Relaxed structures: amorphous Al48Hf31Si16La5 oxide

A learned potential made each cell by melting and quenching, and DFT then relaxed it at 0 K.

A cell of the glass, with its volume free (Al18Hf11La2O64Si6), relaxed in r2SCAN+rVV10:
101
Lattice="10.6415 0 0 0 10.6415 0 0 0 10.6415" pbc="T T T"
Al 5.927 3.35 0.039
O 3.965 8.015 0.023
O 5.889 1.595 0.059
O 9.076 8.521 0.057
Hf 10.465 10.193 0.122
O 6.412 6.429 0.444
O 7.626 3.855 0.454
O 8.868 0.662 0.572
O 10.592 6.486 0.652
O 0.042 2.706 0.867
Al 5.5 7.885 0.943
O 5.601 9.701 0.933
Al 2.929 4.142 1.042
O 4.692 3.929 1.137
Hf 3.385 9.82 1.124
Si 9.647 7.605 1.298
O 1.349 0.143 1.489
Al 5.768 0.707 1.592
Hf 8.723 2.299 1.575
Al 7.66 5.325 1.593
O 10.38 8.892 2.001
O 2.358 2.832 2.107
O 8.424 6.905 2.078
Al 0.957 1.79 2.202
O 2.457 8.481 2.293
O 4.131 0.674 2.371
O 7 1.597 2.521
O 3.174 5.385 2.524
O 8.957 4.233 2.564
O 4.964 7.669 2.607
O 6.502 5.082 2.827
Al 4.827 4.626 2.915
O 10.01 1.689 3.073
Al 3.247 2.133 3.501
Hf 1.118 9.535 3.467
O 4.859 2.946 3.615
Hf 3.275 7.072 3.611
O 1.736 1.017 3.847
Al 6.444 2.382 3.978
La 6.818 7.325 4.122
O 0.913 7.489 4.118
Si 9.003 4.225 4.191
O 6.533 9.711 4.164
O 4.744 5.67 4.429
O 7.819 3.197 4.732
O 2.605 3.344 4.691
O 10.407 3.654 4.808
O 8.552 5.627 4.787
O 2.773 9.194 4.781
O 10.447 10.156 4.883
Hf 0.068 1.594 5.155
O 8.702 7.937 5.438
O 6.446 1.441 5.452
Si 6.334 10.454 5.546
O 2.507 6.354 5.647
O 4.673 7.8 5.649
Si 1.005 7.076 5.681
Si 3.779 9.107 6.046
Hf 1.627 4.12 6.084
O 4.814 10.36 6.209
O 0.156 5.845 6.351
Hf 4.615 5.791 6.39
Al 7.186 2.93 6.533
O 5.639 3.85 6.547
Hf 9.311 9.461 6.478
O 9.342 1.045 6.555
O 0.728 8.39 6.631
O 1.087 2.348 6.71
Hf 8.693 6.23 6.73
O 7.288 9.912 6.746
O 6.637 6.329 6.889
O 8.516 4.049 7.148
O 3.259 4.435 7.307
O 3.147 9.063 7.542
Al 4.589 3.414 7.906
O 9.184 7.888 7.864
O 7.106 1.851 8.001
Al 8.749 1.267 8.21
Al 1.604 8.517 8.156
O 3.984 1.847 8.273
O 4.485 6.546 8.396
La 5.516 0.009 8.821
Al 9.005 4.162 8.844
O 1.734 6.888 8.802
O 9.03 10.27 8.764
O 8.352 5.77 8.971
Hf 6.39 6.291 9.041
O 5.587 4.212 9.184
O 6.647 8.346 9.199
Al 8.352 8.678 9.153
Al 2.631 1.502 9.34
O 9.454 2.511 9.256
O 0.138 4.407 9.355
O 0.847 1.201 9.45
O 0.995 9.24 9.565
Al 3.305 6.746 9.652
Si 0.468 2.777 9.919
O 3.398 0.122 10.05
Al 0.907 5.876 10.015
O 2.187 3.049 10.133
O 2.525 5.509 10.635

A cell of the glass, with its volume free (Al18Hf12La2O66Si6), relaxed in r2SCAN+rVV10:
104
Lattice="10.6197 0 0 0 10.6197 0 0 0 10.6197" pbc="T T T"
O 0.099 6.199 0.179
O 4.424 9.188 0.423
O 0.76 2.432 0.572
O 2.009 10.338 0.613
O 8.041 1.916 0.685
Al 0.533 0.691 0.824
O 7.579 5.498 0.959
Hf 3.905 0.671 1.158
Si 9.797 8.631 1.236
Hf 8.618 3.701 1.267
O 3.34 2.54 1.444
O 2.21 5.08 1.481
O 5.654 7.256 1.469
O 8.221 8.287 1.477
O 9.901 10.254 1.702
Al 0.583 5.997 1.917
Si 4.518 8.475 1.963
O 3.122 7.608 2.066
O 10.341 4.437 2.165
O 0.147 7.784 2.243
Al 6.391 5.703 2.335
Hf 1.476 3.098 2.417
O 4.683 5.088 2.358
O 5.324 1.241 2.465
O 1.044 1.137 2.656
O 6.961 3.969 2.717
O 3.642 9.89 2.701
Al 3.216 6.033 2.833
Al 8.983 0.637 2.976
O 8.902 2.382 3.028
Hf 4.902 3.192 3.045
Al 7.486 8.477 3.212
O 5.645 8.738 3.301
O 7.506 10.361 3.299
O 1.525 5.908 3.595
O 7.228 6.656 3.602
La 1.432 9.678 3.592
O 3.065 2.976 3.775
Al 5.997 0.489 3.907
Al 7.807 3.301 4.223
O 3.921 6.727 4.393
O 9.85 0.109 4.457
O 6.301 2.218 4.497
O 0.835 3.34 4.62
O 8.549 8.215 4.667
O 4.93 4.269 4.919
Si 8.108 6.457 5.084
O 7.515 4.819 5.215
O 9.691 5.926 5.203
Hf 4.632 8.506 5.155
O 5.004 10.481 5.222
Hf 0.882 5.285 5.349
Al 2.597 2.749 5.439
O 8.842 2.818 5.559
O 1.862 1.104 5.674
Hf 10.457 1.777 5.681
O 0.35 8.694 5.717
Al 9.281 9.498 5.825
O 2.821 9.162 6.046
Al 5.566 3.02 6.094
Hf 4.103 5.624 6.157
O 4.065 2.153 6.282
O 2.509 4.326 6.27
O 2.066 6.708 6.354
O 7.485 9.699 6.515
O 7.691 6.815 6.652
O 5.025 7.384 6.653
Si 1.569 8.218 6.655
O 9.82 0.356 6.927
O 6.858 2.273 6.998
Hf 3.44 0.409 7.059
Al 6.9 0.568 7.282
O 0.003 2.937 7.425
La 8.352 4.236 7.407
O 5.301 4.372 7.405
Al 7.558 8.197 7.746
O 5.3 0.185 7.835
O 9.264 8.872 7.938
O 10.43 5.935 8.206
O 1.173 8.346 8.241
O 2.477 1.442 8.464
Al 9.415 10.56 8.566
O 3.455 9.547 8.725
O 7.807 0.617 8.857
Al 10.101 7.613 8.892
Hf 0.937 2.387 9.089
Si 5.428 4.358 9.07
O 6.426 8.662 9.097
O 8.437 7.068 9.249
O 5.914 5.863 9.342
Al 5.128 9.841 9.358
O 6.604 3.311 9.463
O 1.458 4.369 9.496
Si 0.003 5.129 9.61
O 10.528 0.67 9.683
O 4.06 4.091 9.827
O 9.486 3.996 9.862
Al 6.92 1.658 10.026
O 2.881 6.804 9.975
Hf 2.306 8.635 10.016
O 5.411 0.753 10.36
Al 2.817 5.129 10.402
O 10.475 8.662 10.37
Hf 6.913 7.092 10.45

A cell of the glass, with its volume free (Al18Hf11La2O64Si6), relaxed in r2SCAN+rVV10:
101
Lattice="10.9014 0 0 0 10.9014 0 0 0 10.9014" pbc="T T T"
O 4.918 0.876 0.38
Si 4.566 4.942 0.39
Hf 3.026 7.983 0.359
O 2.842 10.139 0.419
O 0.453 4.096 0.596
Hf 9.471 2.893 0.709
O 2.968 4.613 0.672
Al 7.677 9.01 0.684
O 0.238 10.473 0.652
Al 10.683 8.661 0.752
O 7.594 2.142 1.088
O 1.259 7.966 1.245
Al 3.512 0.433 1.545
Hf 6.431 0.584 1.524
O 2.813 1.988 1.462
O 9.127 8.653 1.542
O 5.518 4.535 1.621
Al 1.678 3.241 1.652
O 9.528 6.167 1.712
O 0.24 1.959 1.927
O 4.108 7.902 1.948
O 6.623 9.552 1.937
Si 0.319 0.354 2.149
O 8.892 3.616 2.636
Hf 6.867 3.572 2.714
O 4.634 10.787 2.773
Al 8.844 7.42 2.855
O 1.714 10.707 2.911
O 9.959 10.775 2.985
O 1.433 4.301 3.083
O 7.094 7.486 3.183
O 6.356 1.728 3.31
Hf 10.171 4.925 3.311
Hf 5.218 8.771 3.285
O 9.975 8.208 3.966
O 8.849 6.028 4.239
O 6.606 4.614 4.329
Si 2.154 10.054 4.399
Al 6.962 6.307 4.516
O 3.355 9.005 4.459
Al 10.038 9.933 4.497
Si 1.87 4.731 4.628
O 0.742 5.988 4.685
Al 5.954 0.828 4.765
O 6.099 9.986 4.839
O 5.413 7.355 4.923
O 9.947 3.799 5.13
O 3.23 5.434 5.089
O 0.825 9.331 5.062
Al 0.213 7.603 5.174
O 2.284 0.49 5.328
O 10.266 0.886 5.424
O 1.583 3.378 5.44
Al 0.086 2.502 5.66
O 8.647 9.727 5.655
O 4.697 1.419 5.762
O 7.328 1.328 5.852
Al 8.792 0.451 6.235
O 7.467 6.879 6.186
Hf 6.807 8.733 6.249
Hf 3.965 6.868 6.268
Si 3.352 0.943 6.443
La 9.092 5.303 6.806
O 10.574 7.331 6.803
O 2.422 7.749 7.245
O 4.971 8.474 7.238
Al 6.906 2.241 7.305
O 2.81 2.196 7.357
O 0.168 2.359 7.54
O 5.678 3.379 7.57
O 3.561 10.74 7.611
O 8.437 3.042 7.7
O 4.827 6.044 7.89
O 8.964 0.373 7.993
Al 3.266 9.1 8.128
O 7.167 9.065 8.258
Si 1.575 2.446 8.393
O 6.455 0.998 8.506
Al 9.571 1.981 8.471
Al 5.818 4.749 8.567
Hf 0.567 7.477 8.622
O 7.204 5.83 8.886
O 10.182 5.803 8.926
O 1.847 3.865 9.039
Al 7.577 10.634 8.973
Hf 5.783 7.548 9.125
O 1.577 9.301 9.104
La 4.456 1.849 9.324
O 1.775 1.262 9.489
O 4.175 8.675 9.606
O 1.862 6.563 9.896
O 5.07 4.033 10.011
O 9.962 1.809 10.088
O 10.145 8.061 10.079
Al 1.521 10.631 10.269
Al 1.61 4.909 10.409
Hf 8.811 6.221 10.374
O 7.246 7.635 10.632
O 4.668 6.458 10.687
O 7.6 10.517 10.706
O 8.531 4.373 10.781

A cell of the glass, with its volume free (Al17Hf12LaO63Si6), relaxed in r2SCAN+rVV10:
99
Lattice="10.3969 0 0 0 10.3969 0 0 0 10.3969" pbc="T T T"
Al 7.066 2.551 0.165
Hf 8.009 9.851 0.246
Al 5.158 0.424 0.483
O 9.047 8.005 0.622
O 1.76 0.235 0.884
O 8.129 4.014 0.937
Si 1.16 1.715 1.107
O 1.962 6.722 1.084
O 7.784 1.348 1.214
Hf 3.946 7.123 1.236
O 6.127 9.527 1.23
Hf 4.159 3.501 1.512
O 4.834 1.648 1.661
O 2.295 2.645 1.879
O 10.179 6.245 2.001
O 9.176 10.007 1.998
O 10.26 2.077 2.06
O 3.716 8.757 2.324
O 5.712 7 2.366
O 3.416 5.304 2.512
O 5.78 4.06 2.56
Hf 9.199 4.202 2.64
Al 1.508 5.826 2.581
Hf 9.621 8.204 2.636
Al 8.74 1.189 2.758
O 0.807 4.299 3.236
Hf 5.724 9.034 3.213
Al 6.225 5.587 3.251
O 1.069 8.799 3.32
Al 2.802 9.834 3.436
O 8.216 2.779 3.509
Al 1.814 2.842 3.636
O 7.145 0.241 3.716
O 1.751 0.905 3.743
O 7.979 5.586 3.676
O 4.477 0.112 3.833
O 7.885 8.292 3.95
La 5.784 2.116 3.959
O 2.201 6.617 4.084
O 3.401 3.41 4.259
Al 3.503 5.328 4.421
O 9.534 0.756 4.51
O 10.181 7.203 4.512
O 5.326 5.38 4.804
Al 8.513 6.877 4.844
Si 1.375 7.892 4.794
O 4.976 7.856 4.756
Si 0.662 1.029 5.007
O 2.643 9.054 5.07
O 1.184 2.537 5.352
Hf 7.974 10.113 5.521
O 5.36 3.045 6.008
O 2.715 5.103 6.06
O 0.921 10.363 6.183
O 7.831 6.369 6.347
Si 5.111 8.196 6.284
O 6.176 9.46 6.278
Hf 3.37 3.126 6.433
O 9.077 8.83 6.378
O 1.294 7.653 6.492
O 7.821 3.632 6.636
Hf 6.183 4.829 6.592
Al 2.688 10.026 6.64
O 3.751 1.072 6.736
O 10.179 5.3 6.903
O 7.379 1.098 7.033
Al 1.443 5.937 7.014
O 5.378 6.926 7.287
O 4.019 8.953 7.342
O 9.877 1.918 7.416
Si 8.339 2.378 7.502
Si 8.93 6.08 7.553
O 4.627 4.366 7.802
Hf 10.389 9.141 7.891
Hf 5.495 0.255 8.002
O 1.997 3.152 7.967
O 1.729 0.132 8.332
Al 0.955 1.765 8.342
O 9.602 7.287 8.433
O 7.921 5.395 8.64
O 1.78 5.891 8.727
Al 4.961 7.765 8.914
O 6.207 9.028 8.945
O 8.169 2.807 9.101
O 9.186 10.155 9.081
Al 1.631 4.221 9.392
O 4.004 0.373 9.549
Al 4.668 4.726 9.457
O 1.118 8.546 9.554
O 6.392 1.056 9.682
Al 8.751 4.352 9.756
Al 2.473 9.745 9.87
O 0.93 2.39 10.018
O 0.002 4.797 10.016
O 5.063 6.332 9.98
O 3.662 8.353 10.02
O 3.169 4.271 10.291
Hf 0.311 6.887 10.265
O 5.609 3.57 10.352

A cell of the glass, with its volume free (Al18Hf11La2O64Si6), relaxed in r2SCAN+rVV10:
101
Lattice="10.514 0 0 0 10.514 0 0 0 10.514" pbc="T T T"
O 0.911 3.122 0.083
O 6.312 3.157 0.257
O 4.666 7.543 0.409
Hf 10.117 5.859 0.535
O 2.746 9.461 0.765
Al 5.759 4.719 0.906
O 3.985 4.88 0.969
O 8.382 1.789 1.154
O 8.577 4.57 1.172
O 0.309 0.951 1.302
O 3.16 2.181 1.394
O 9.284 9.373 1.45
Hf 2.23 3.973 1.483
O 0.638 7.49 1.486
Hf 4.633 9.37 1.544
O 6.831 8.628 1.641
O 5.346 0.901 1.75
Al 6.738 1.976 1.755
Hf 0.94 9.49 1.887
O 6.257 5.999 2.037
O 0.629 5.078 2.162
Si 8.261 8.526 2.423
O 8.877 6.984 2.522
Al 9.479 1.336 2.573
O 6.423 3.494 2.684
Al 3.962 1.556 2.868
Hf 7.843 5.125 3.005
O 3.5 10.346 3.12
O 4.659 8.144 3.25
O 2.678 3.567 3.438
O 10.469 0.132 3.475
O 7.619 1.261 3.466
O 9.971 2.77 3.459
Hf 0.417 6.683 3.464
Al 5.481 6.636 3.554
O 1.172 8.563 3.678
O 8.309 9.197 3.876
O 9.602 5.265 4.25
O 4.519 5.368 4.164
O 4.84 2.107 4.343
Al 6.585 2.579 4.295
O 7.036 6.488 4.428
Si 3.115 4.688 4.511
O 1.987 5.913 4.469
Al 4.264 9.371 4.523
Si 9.488 3.691 4.644
O 7.836 3.774 4.674
O 5.785 10.226 4.839
Al 7.535 10.499 4.869
Hf 10.442 9.544 5.131
O 9.854 7.559 5.3
O 3.471 0.134 5.678
Al 8.177 7.056 5.702
O 8.986 0.283 5.946
Al 5.019 1.056 5.927
O 6.758 1.752 5.931
O 4.559 8.176 5.961
O 10.006 3.493 6.133
O 3.124 4.276 6.074
O 7.327 8.524 6.17
O 1.635 8.835 6.214
O 0.94 0.561 6.465
Si 2.32 10.224 6.73
La 2.303 6.708 6.79
Si 5.861 8.637 6.839
O 8.078 5.925 7.142
Hf 10.017 1.767 7.303
O 4.649 2.156 7.362
O 5.956 4.202 7.397
O 5.747 10.162 7.431
Al 6.673 2.607 7.471
Al 4.139 3.953 7.459
Al 9.44 4.771 7.595
O 0.656 5.362 7.693
O 8.375 3.189 7.887
O 0.951 2.721 8.038
O 4.281 5.84 7.967
Al 6.253 5.813 8.004
O 6.069 7.633 8.17
O 3.007 10.064 8.155
O 6.874 1.606 8.947
O 3.171 3.852 8.996
Al 1.311 4.151 8.974
Al 6.606 10.424 8.957
O 2.515 7.666 9.057
O 9.701 1.482 9.414
O 9.587 4.615 9.428
O 7.881 9.356 9.375
Al 2.119 9.356 9.557
La 4.032 1.584 9.731
O 1.863 0.809 9.754
O 6.235 5.699 9.848
Hf 3.556 6.203 9.854
O 0.409 9.245 9.898
Hf 8.301 3.056 10.062
O 5.461 9.825 10.15
Hf 6.609 7.756 10.24
Al 9.313 8.891 10.221
Si 0.578 1.537 10.33
O 1.619 5.439 10.308
O 8.698 7.218 10.349

A cell of the glass, with its volume free (Al18Hf12La2O66Si6), relaxed in r2SCAN+rVV10:
104
Lattice="11.0663 0 0 0 11.0663 0 0 0 11.0663" pbc="T T T"
O 3.958 9.416 0.125
O 0.51 4.531 0.339
Si 7.05 3.825 0.548
Hf 0.716 6.536 0.48
O 9.59 6.521 0.473
Al 10.871 9.584 0.484
O 1.048 1.682 0.686
Al 1.637 3.298 0.789
O 2.664 6.453 0.774
O 8.475 3.229 1.002
O 9.357 9.048 1.052
O 7.715 0.833 1.394
O 5.436 6.872 1.482
Al 4.216 10.309 1.711
O 6.224 4.339 1.843
O 3.782 0.897 1.916
O 0.657 10.187 1.917
Al 0.329 0.876 2.027
O 5.856 9.906 2.055
Si 8.464 2.016 2.191
O 2.5 3.562 2.31
Hf 9.203 7.583 2.261
O 0.127 6.93 2.429
Si 6.186 5.902 2.479
O 9.959 1.618 2.567
O 7.662 6.37 2.912
Al 3.1 1.969 3.092
O 3.322 9.463 3.058
O 1.495 0.874 3.365
O 7.616 2.627 3.42
O 8.065 8.944 3.365
Si 6.595 9.638 3.421
Al 1.715 10.048 3.549
Hf 3.333 4.909 3.743
O 3.286 6.814 3.705
O 4.54 2.906 3.775
O 5.432 5.279 3.816
Al 6.203 3.487 3.875
O 5.85 8.23 4.122
Al 0.392 7.047 4.157
Al 4.058 8.287 4.195
O 0.789 8.753 4.364
O 9.746 7.438 4.577
O 6.471 10.744 4.579
O 2.519 2.369 4.875
O 1.217 5.677 4.904
Hf 7.663 7.57 5.14
O 10.596 0.34 5.233
Al 1.343 1.094 5.195
O 2.15 10.616 5.348
O 6.09 3.368 5.694
O 3.375 4.686 5.741
O 7.629 5.75 5.776
Hf 10.404 9.307 5.814
O 3.923 8.735 5.904
Hf 4.195 2.591 6.006
O 8.477 9.246 5.998
Si 2.018 5.447 6.339
O 4.332 0.663 6.462
Si 10.365 1.122 6.676
Al 6.607 4.73 6.702
Al 3.278 10.244 6.717
O 0.837 1.625 6.843
O 9.13 2.162 6.807
La 6.593 10.646 6.793
O 2.458 6.841 7.043
O 6.471 8.169 6.955
O 10.986 8.175 7.249
O 1.266 4.484 7.368
O 5.426 5.785 7.528
Hf 4.469 7.597 7.585
O 10.07 10.913 7.649
O 4.228 3.112 7.899
O 4.612 9.71 8.131
O 2.039 9.933 8.055
O 7.137 4.032 8.266
Hf 8.824 2.911 8.624
Hf 1.343 8.046 8.624
Al 7.22 8.106 8.604
O 7.993 6.602 8.831
O 8.037 9.573 8.817
O 10.78 2.454 9.036
Hf 0.637 4.275 9.238
Al 6.264 5.585 9.194
O 3.249 7.587 9.227
Al 9.206 10.746 9.209
O 9.682 4.617 9.275
La 1.362 0.825 9.367
O 0.688 6.273 9.457
O 5.765 7.463 9.484
O 8.273 1.204 9.556
O 3.681 0.984 9.756
Hf 4.301 3.026 9.78
Al 4.491 10.459 9.768
O 4.809 4.989 10.129
Al 8.864 5.88 10.13
O 2.35 3.342 10.168
O 6.077 10.891 10.153
O 10.538 10.763 10.317
O 0.807 8.46 10.639
O 7.34 5.105 10.683
O 6.21 2.633 10.827
Al 7.036 0.967 10.893
Hf 4.218 7.293 10.991
